Relaxed structures: Fm-3m HfO2(111) on I4/mmm Pr2O2Te(101)

8 cells of HfO2(111) on 3 of Pr2O2Te(101), with [21-3] along [1-3-1]; the film is strained by −0.9% and −4.6% in the plane and +3.5% along its normal. The learned potential PET-MAD placed the film on the substrate, for up to three pairs of terminations. DFT then relaxed up to 6 Å on each side of the interface, with the rest of the substrate held and the rest of the film rigid, and the same atoms of each slab alone.

The strained slab of Fm-3m HfO2(111) alone (56 Hf and 112 O atoms), relaxed in r2SCAN+rVV10:
168
Lattice="-6.1176 -6.7977 0 6.1176 -6.7977 0 0 0 33.6" pbc="T T F"
O 0.131 -11.65 6.935
O -2.928 -9.95 6.934
O 3.191 -9.95 6.935
O 0.13 -8.251 6.934
O -2.928 -6.552 6.935
O 3.191 -6.552 6.934
O 0.129 -4.852 6.934
O 0.131 -1.454 6.935
Hf -0.838 -9.95 7.784
Hf -3.897 -8.251 7.784
Hf 2.222 -8.251 7.784
Hf -0.838 -6.552 7.784
Hf 5.279 -6.551 7.784
Hf -3.897 -4.853 7.784
Hf 2.222 -4.852 7.784
Hf -0.839 -3.153 7.784
O 1.158 -9.95 8.56
O -1.902 -8.251 8.562
O 4.216 -8.251 8.561
O -4.96 -6.552 8.561
O 1.158 -6.552 8.56
O -1.902 -4.852 8.562
O 4.216 -4.852 8.561
O 1.158 -3.154 8.561
O -0.819 -9.951 9.978
O -3.879 -8.251 9.978
O 2.239 -8.251 9.979
O -0.819 -6.552 9.977
O 5.298 -6.552 9.978
O -3.88 -4.852 9.978
O 2.239 -4.853 9.978
O -0.82 -3.153 9.978
Hf 1.208 -9.951 10.762
Hf -1.85 -8.251 10.762
Hf 4.267 -8.251 10.762
Hf -4.909 -6.552 10.762
Hf 1.208 -6.552 10.762
Hf -1.85 -4.853 10.761
Hf 4.267 -4.853 10.762
Hf 1.208 -3.153 10.762
O 0.184 -11.65 11.544
O -2.874 -9.95 11.543
O 3.243 -9.951 11.543
O 0.184 -8.251 11.543
O -2.874 -6.552 11.543
O 3.243 -6.552 11.543
O 0.184 -4.852 11.543
O 0.184 -1.454 11.544
O 1.263 -9.95 13.012
O -1.796 -8.251 13.012
O 4.322 -8.251 13.012
O -4.854 -6.551 13.012
O 1.263 -6.551 13.012
O -1.796 -4.852 13.012
O 4.322 -4.852 13.012
O 1.263 -3.153 13.012
Hf 0.229 -11.65 13.79
Hf -2.829 -9.951 13.79
Hf 0.23 -8.251 13.79
Hf -2.829 -6.552 13.79
Hf 3.288 -6.552 13.79
Hf 0.23 -4.853 13.79
Hf -2.829 -3.153 13.79
Hf 0.23 -1.454 13.79
O -0.805 -9.951 14.565
O -3.863 -8.251 14.565
O 2.254 -8.251 14.565
O -0.805 -6.552 14.565
O 5.313 -6.552 14.565
O -3.863 -4.853 14.565
O 2.254 -4.853 14.565
O -0.805 -3.153 14.565
O 0.244 -11.65 16.023
O -2.815 -9.95 16.023
O 0.244 -8.251 16.023
O -2.815 -6.551 16.023
O 3.302 -6.551 16.023
O 0.244 -4.852 16.023
O -2.815 -3.153 16.023
O 0.244 -1.453 16.023
Hf -0.79 -9.951 16.801
Hf -3.849 -8.251 16.801
Hf 2.269 -8.251 16.801
Hf -0.79 -6.552 16.801
Hf 5.327 -6.552 16.801
Hf -3.849 -4.853 16.801
Hf 2.269 -4.853 16.801
Hf -0.79 -3.153 16.801
O 1.235 -9.951 17.577
O -1.824 -8.251 17.577
O 4.293 -8.251 17.577
O -4.883 -6.552 17.577
O 1.235 -6.552 17.577
O -1.824 -4.853 17.577
O 4.293 -4.853 17.577
O 1.235 -3.153 17.577
O -0.776 -9.95 19.035
O -3.835 -8.251 19.035
O 2.283 -8.251 19.035
O -0.776 -6.551 19.035
O 5.342 -6.551 19.035
O -3.835 -4.852 19.035
O 2.283 -4.852 19.035
O -0.776 -3.153 19.035
Hf 1.249 -9.951 19.813
Hf -1.81 -8.251 19.813
Hf 4.308 -8.251 19.813
Hf -4.869 -6.552 19.813
Hf 1.249 -6.552 19.813
Hf -1.81 -4.853 19.813
Hf 4.308 -4.853 19.813
Hf 1.249 -3.153 19.813
O 0.215 -11.65 20.589
O -2.844 -9.951 20.589
O 3.274 -9.951 20.589
O 0.215 -8.251 20.589
O -2.844 -6.552 20.589
O 3.274 -6.552 20.589
O 0.215 -4.853 20.589
O 0.215 -1.454 20.589
O 1.292 -9.95 22.056
O -1.767 -8.251 22.056
O 4.351 -8.251 22.056
O -4.825 -6.552 22.056
O 1.292 -6.552 22.056
O -1.767 -4.852 22.056
O 4.351 -4.852 22.056
O 1.292 -3.153 22.056
Hf 0.268 -11.652 22.835
Hf -2.791 -9.953 22.835
Hf 0.268 -8.253 22.835
Hf -2.791 -6.554 22.835
Hf 3.326 -6.554 22.835
Hf 0.268 -4.854 22.835
Hf -2.791 -3.155 22.835
Hf 0.268 -1.456 22.835
O -0.763 -9.951 23.618
O -3.821 -8.252 23.618
O 2.296 -8.252 23.618
O -0.763 -6.552 23.618
O 5.355 -6.552 23.618
O -3.821 -4.853 23.618
O 2.296 -4.853 23.618
O -0.763 -3.153 23.618
O 0.318 -11.652 25.032
O -2.741 -9.953 25.032
O 0.318 -8.254 25.032
O -2.741 -6.554 25.032
O 3.377 -6.554 25.032
O 0.318 -4.855 25.032
O -2.741 -3.155 25.032
O 0.318 -1.456 25.032
Hf -0.751 -9.953 25.807
Hf -3.81 -8.253 25.807
Hf 2.308 -8.253 25.807
Hf -0.751 -6.554 25.807
Hf 5.367 -6.554 25.807
Hf -3.81 -4.855 25.807
Hf 2.308 -4.855 25.807
Hf -0.751 -3.155 25.807
O -1.715 -11.652 26.662
O 1.344 -9.953 26.662
O -1.715 -8.253 26.662
O 4.403 -8.253 26.662
O -4.774 -6.554 26.662
O 1.344 -6.554 26.662
O -1.715 -4.854 26.662
O 1.344 -3.155 26.662
